Relaxed surfaces of MoAsSn15Ge16Si31 (P1)

Miller indices refer to the conventional cell with roughly a = 11.6 Å, b = 11.6 Å, c = 11.5 Å, alpha = 90.0°, beta = 90.0°, gamma = 90.0°. A slab's termination, or an adsorbate's site, needn't be the most stable one. Unless it was free, the lattice is the bulk crystal's, which may come from another functional.

A (111) slab (2 As, 32 Ge, 2 Mo, 62 Si and 30 Sn atoms, net moment 2.7 μB), relaxed in r2SCAN with the first 48 atoms held:
128
Lattice="16.2618 0 0 8.1138 14.1144 0 0 0 28.0476" pbc="T T F"
Ge 4.176 2.379 11.631
Sn 12.294 2.387 11.634
Sn 16.363 2.371 11.589
Sn 6.33 5.849 11.622
Ge 14.344 5.901 11.641
Sn 18.43 5.893 11.638
Sn 8.23 9.424 11.63
Sn 12.28 9.433 11.641
Ge 16.365 9.437 11.642
Ge 20.44 9.429 11.639
Ge 10.253 12.968 11.596
Sn 14.314 12.961 11.643
Sn 18.391 12.988 11.632
Ge 22.458 12.964 11.587
Ge 8.202 2.411 11.733
Ge 10.232 5.887 11.705
Si 10.193 12.896 14.019
Si 22.425 13.049 13.99
Si 8.253 2.228 14.114
Si 4.092 2.44 14.052
Si 14.363 5.754 14.058
Si 10.19 5.973 14.099
Si 20.463 9.317 14.055
Si 16.266 9.497 14.053
Si 12.421 2.317 14.229
Si 16.376 2.42 14.174
Si 18.521 5.803 14.232
Si 6.241 6.019 14.219
Si 8.352 9.363 14.228
Si 12.28 9.589 14.234
Si 14.422 12.908 14.24
Si 18.439 13.091 14.228
As 0.088 0.03 14.684
Sn 4.15 0.045 15.016
Ge 8.269 0.006 15.013
Ge 12.38 0.037 14.996
Ge 2.148 3.491 15.002
Ge 14.363 3.508 15.001
Sn 6.227 3.556 15.012
Sn 10.288 3.555 15.012
Ge 4.202 7.067 14.978
Ge 8.258 7.081 15.008
Sn 12.33 7.092 15.004
Sn 16.393 7.075 14.969
Sn 6.248 10.638 15.005
Ge 14.333 10.616 14.969
Sn 18.42 10.611 14.967
Ge 10.229 10.657 15.001
Si 16.934 7.526 7.03
Si 12.631 7.544 7.05
As 8.532 4.863 7.233
Sn 21.603 12.251 8.007
Sn 2.077 1.373 8.142
Ge 17.031 5.437 8.127
Sn 6.365 1.224 8.209
Ge 10.942 1.685 8.229
Sn 8.284 11.261 8.185
Ge 12.803 12.359 8.248
Ge 15.426 1.74 8.314
Ge 4.809 5.118 8.277
Sn 12.709 5.293 8.346
Sn 14.798 8.501 8.281
Ge 7.114 8.634 8.331
Ge 17.122 12.24 8.306
Si 13.239 0.734 8.378
Sn 18.879 8.633 8.417
Si 2.711 4.023 8.508
Si 10.429 4.016 8.468
Si 15.101 4.123 8.472
Si 5.008 7.558 8.48
Ge 10.779 8.197 8.468
Si 10.984 10.675 8.483
Si 15.006 11.134 8.496
Si 19.299 11.211 8.505
Si 8.909 0.505 8.557
Si 6.792 3.817 8.558
Si 8.738 6.843 8.622
Mo 8.575 4.674 10.03
Si 14.259 1.047 10.59
Si 4.12 4.576 10.647
Si 16.181 4.776 10.635
Si 12.109 11.81 10.587
Si 10.043 1.264 10.659
Si 5.998 8.232 10.658
Si 16.27 11.616 10.655
Si 20.458 11.67 10.719
Si 2.256 1.141 10.787
Si 8.215 11.88 10.779
Si 6.231 1.299 10.87
Si 12.298 4.933 10.934
Si 10.318 8.088 10.853
Si 14.466 8.2 10.866
Si 18.413 8.384 10.945
Mo 0.221 0.077 17.198
Si 2.263 3.558 17.418
Si 14.167 3.713 17.399
Si 20.264 7.036 17.409
Si 10.115 10.613 17.421
Si 14.511 10.639 17.397
Si 16.208 14.098 17.378
Si 8.395 7.161 17.458
Si 20.441 13.939 17.451
Si 6.121 3.678 17.558
Si 10.188 3.789 17.574
Si 16.386 7.257 17.613
Si 22.338 10.926 17.647
Si 12.224 7.226 17.672
Ge 18.41 8.512 17.748
Si 18.483 10.854 17.65
Si 4.369 0.328 17.782
Sn 6.15 8.391 17.804
Sn 12.305 11.897 17.844
Ge 2.172 1.231 17.925
Ge 14.304 8.333 17.917
Ge 8.212 11.952 17.914
Sn 14.378 1.252 18.099
Ge 8.06 4.909 18.206
Sn 16.381 4.745 18.271
Ge 12.271 4.895 18.254
Sn 10.234 1.148 18.414
Ge 6.489 1.446 18.361
Ge 20.405 11.89 18.721
Sn 4.093 4.792 18.865
Sn 10.219 8.414 18.926
Sn 16.347 11.88 18.873
Si 11.321 3.263 19.794
Si 8.966 3.517 19.88
Si 8.123 1.346 20.309
